Relaxed structures from a DFT study of the etch step *NH + HBr(g) → Br (held as an anion, near the surface but with no covalent bond to it) + *NH-H (HBr splitting its H-Br bond) on AlN(10-10), with one NH2 on each top Al and one H on each top N

They can include metastable forms and reference structures, such as a clean host or a free molecule. Learned potentials proposed many of the starting structures, and made any amorphous part.

A slab (Al48BrH37N60), relaxed in r2SCAN+rVV10 with the first 72 atoms held:
146
Lattice="10.556 0 0 -4.6852 8.7729 0 0 0 27.5" pbc="T T F"
H 1.182 0.505 6
H 3.919 1.971 6
H 6.657 3.428 6
H -1.161 4.895 6
H 1.577 6.352 6
H 4.315 7.818 6
H 2.739 0.37 6.476
H 5.476 1.83 6.475
H 8.215 3.294 6.476
H 0.396 4.754 6.476
H 3.135 6.218 6.476
H 5.872 7.679 6.476
N 1.778 0.233 6.77
N 4.515 1.695 6.77
N 7.253 3.156 6.77
N -0.566 4.62 6.77
N 2.173 6.081 6.771
N 4.91 7.544 6.77
H 8.093 1.277 7.665
H 0.274 2.738 7.665
H 3.012 4.201 7.665
H 5.75 5.662 7.665
H -2.068 7.125 7.665
H 0.67 8.586 7.665
Al 1.391 0.721 8.49
Al 4.128 2.183 8.49
Al 6.866 3.645 8.49
Al -0.952 5.107 8.49
Al 1.786 6.569 8.49
Al 4.524 8.031 8.49
N 8.298 0.921 8.607
N 0.48 2.384 8.607
N 3.218 3.846 8.607
N 5.956 5.308 8.607
N -1.863 6.77 8.607
N 0.875 8.232 8.607
N 3.023 0.95 9.423
N 5.761 2.412 9.423
N -2.057 3.875 9.423
N 0.681 5.337 9.423
N 3.418 6.799 9.423
N -4.4 8.261 9.423
Al 6.633 0.752 9.457
Al 9.371 2.214 9.457
Al 1.553 3.676 9.457
Al 4.29 5.138 9.457
Al 7.028 6.6 9.457
Al -0.79 8.062 9.457
Al 0.003 0.001 11.213
N 6.924 0.212 11.232
Al 2.741 1.463 11.213
N -0.894 1.674 11.232
Al 5.479 2.925 11.213
N 1.843 3.136 11.232
Al -2.339 4.387 11.213
N 4.581 4.598 11.232
Al 0.398 5.849 11.213
N -3.237 6.06 11.232
Al 3.136 7.311 11.213
N -0.499 7.522 11.232
Al 5.278 0.001 12.131
N 1.648 0.213 12.116
Al 8.016 1.463 12.131
N 4.386 1.676 12.116
Al 0.198 2.925 12.131
N 7.124 3.138 12.116
Al 2.936 4.387 12.131
N -0.694 4.6 12.116
Al 5.673 5.849 12.131
N 2.043 6.062 12.116
Al -2.145 7.311 12.131
N 4.781 7.524 12.116
Al 1.371 0.732 13.902
N 8.294 0.943 13.918
Al 4.111 2.197 13.907
N 0.477 2.408 13.919
Al 6.846 3.657 13.908
N 3.215 3.87 13.919
Al -0.973 5.117 13.91
N 5.952 5.33 13.92
Al 1.761 6.579 13.906
N -1.865 6.79 13.922
Al 4.501 8.04 13.904
N 0.87 8.255 13.92
Al 6.646 0.737 14.817
N 3.019 0.939 14.799
Al -1.171 2.196 14.819
N 5.755 2.412 14.813
Al 1.569 3.661 14.819
N -2.067 3.869 14.812
Al 4.309 5.118 14.827
N 0.669 5.335 14.819
Al -3.51 6.572 14.819
N 3.404 6.787 14.799
Al -0.772 8.039 14.821
N -4.402 8.247 14.79
Al 10.536 0.026 16.556
N 6.913 0.216 16.599
Al 2.727 1.491 16.567
N -0.89 1.681 16.6
Al 5.471 2.955 16.598
N 1.858 3.148 16.6
Al 8.209 4.384 16.601
N 4.599 4.613 16.618
Al 0.377 5.864 16.603
N -3.223 6.049 16.619
Al 3.114 7.339 16.569
N -0.502 7.527 16.627
N 1.65 0.193 17.41
N 4.382 1.665 17.423
N -0.68 4.568 17.45
N 2.048 6.048 17.44
N 4.777 7.519 17.379
Al 5.291 0.014 17.535
Al 0.232 2.891 17.538
N 7.135 3.1 17.458
Al 2.964 4.369 17.546
Al -2.158 7.311 17.493
Al 8.042 1.418 17.55
Al 5.682 5.875 17.556
H 1.388 0.582 18.331
H 4.555 7.896 18.317
H 4.165 2.06 18.352
H 7.064 3.391 18.443
H 1.902 6.324 18.413
H -0.872 4.723 18.452
N 8.408 0.761 19.216
N 0.647 2.301 19.214
N 3.357 3.867 19.256
N 5.935 5.73 19.33
N 0.752 8.404 19.33
N -1.814 7.065 19.376
H 1.606 2.425 19.515
H 9.322 1.044 19.561
H 4.239 4.252 19.589
H -0.865 7.45 19.591
H 1.643 8.076 19.685
H -1.85 6.092 19.754
H 6.583 5.149 19.853
H -2.505 7.562 19.933
H 5.172 0.386 19.956
H 7.767 1.006 19.961
H 0.05 2.614 19.976
H 2.688 3.968 20.008
H 5.336 6.217 19.983
Br -1.967 4.058 20.619
